Relaxed structures: Cu5O8

In Cu5O8, a fraction x of the Cu atoms was replaced by Pd. Every composition used one cell of 13 atoms with 5 of these sites, and the atoms and the lattice relaxed.

Cu5O8 (F-43m), spin-polarized, relaxed in PBEsol:
{"group": "F-43m", "cell": {"a": 8.159}, "sites": [["Cu", "4a", 0, 0, 0], ["Cu", "16e", 0.1237, 0.1237, 0.3763], ["O", "16e", 0.1111, 0.1111, 0.6111], ["O", "16e", 0.1353, 0.1353, 0.1353]]}

Cu4PdO8 (F-43m), spin-polarized, relaxed in r2SCAN:
{"group": "F-43m", "cell": {"a": 8.323}, "sites": [["Cu", "16e", 0.1224, 0.1224, 0.3776], ["O", "16e", 0.1096, 0.1096, 0.6096], ["O", "16e", 0.1387, 0.1387, 0.1387], ["Pd", "4a", 0, 0, 0]]}

Cu4PdO8 (F-43m), spin-polarized, relaxed in HSE06 (doubtful):
{"group": "F-43m", "cell": {"a": 8.363}, "sites": [["Cu", "16e", 0.1227, 0.1227, 0.3773], ["O", "16e", 0.1082, 0.1082, 0.6082], ["O", "16e", 0.1367, 0.1367, 0.1367], ["Pd", "4a", 0, 0, 0]]}

Cu2Pd3O8 (Imm2), relaxed in r2SCAN:
{"group": "Imm2", "cell": {"a": 5.569, "b": 6.428, "c": 8.255}, "sites": [["Cu", "4c", 0.241, 0, 0.3778], ["O", "4c", 0.211, 0, 0.6944], ["O", "4c", 0.237, 0.5, 0.5892], ["O", "4d", 0, 0.1971, 0.3936], ["O", "4d", 0, 0.3135, 0.8683], ["Pd", "2a", 0, 0, 0.9057], ["Pd", "4d", 0, 0.2545, 0.6239]]}

Cu2Pd3O8 (Imm2), relaxed in HSE06:
{"group": "Imm2", "cell": {"a": 5.567, "b": 6.391, "c": 8.289}, "sites": [["Cu", "4c", 0.2394, 0, 0.3774], ["O", "4c", 0.206, 0, 0.6974], ["O", "4c", 0.2322, 0.5, 0.585], ["O", "4d", 0, 0.198, 0.3982], ["O", "4d", 0, 0.3157, 0.8658], ["Pd", "2a", 0, 0, 0.9023], ["Pd", "4d", 0, 0.2556, 0.625]]}

CuPd4O8 (R3m), spin-polarized, relaxed in r2SCAN:
{"group": "R3m", "cell": {"a": 6.107, "c": 14.915}, "sites": [["Cu", "3a", 0, 0, 0.6225], ["O", "3a", 0, 0, 0.3917], ["O", "3a", 0, 0, 0.8592], ["O", "9b", 0.0437, 0.5218, 0.3798], ["O", "9b", 0.1892, 0.3785, 0.2017], ["Pd", "3a", 0, 0, 0.0059], ["Pd", "9b", 0.003, 0.5015, 0.1254]]}

Pd5O8 (F-43m), relaxed in r2SCAN:
{"group": "F-43m", "cell": {"a": 8.719}, "sites": [["O", "16e", 0.1071, 0.1071, 0.6071], ["O", "16e", 0.1404, 0.1404, 0.1404], ["Pd", "4a", 0, 0, 0], ["Pd", "16e", 0.1246, 0.1246, 0.3754]]}

Pd5O8 (F-43m), relaxed in HSE06:
{"group": "F-43m", "cell": {"a": 8.681}, "sites": [["O", "16e", 0.1054, 0.1054, 0.6054], ["O", "16e", 0.1425, 0.1425, 0.1425], ["Pd", "4a", 0, 0, 0], ["Pd", "16e", 0.1248, 0.1248, 0.3752]]}
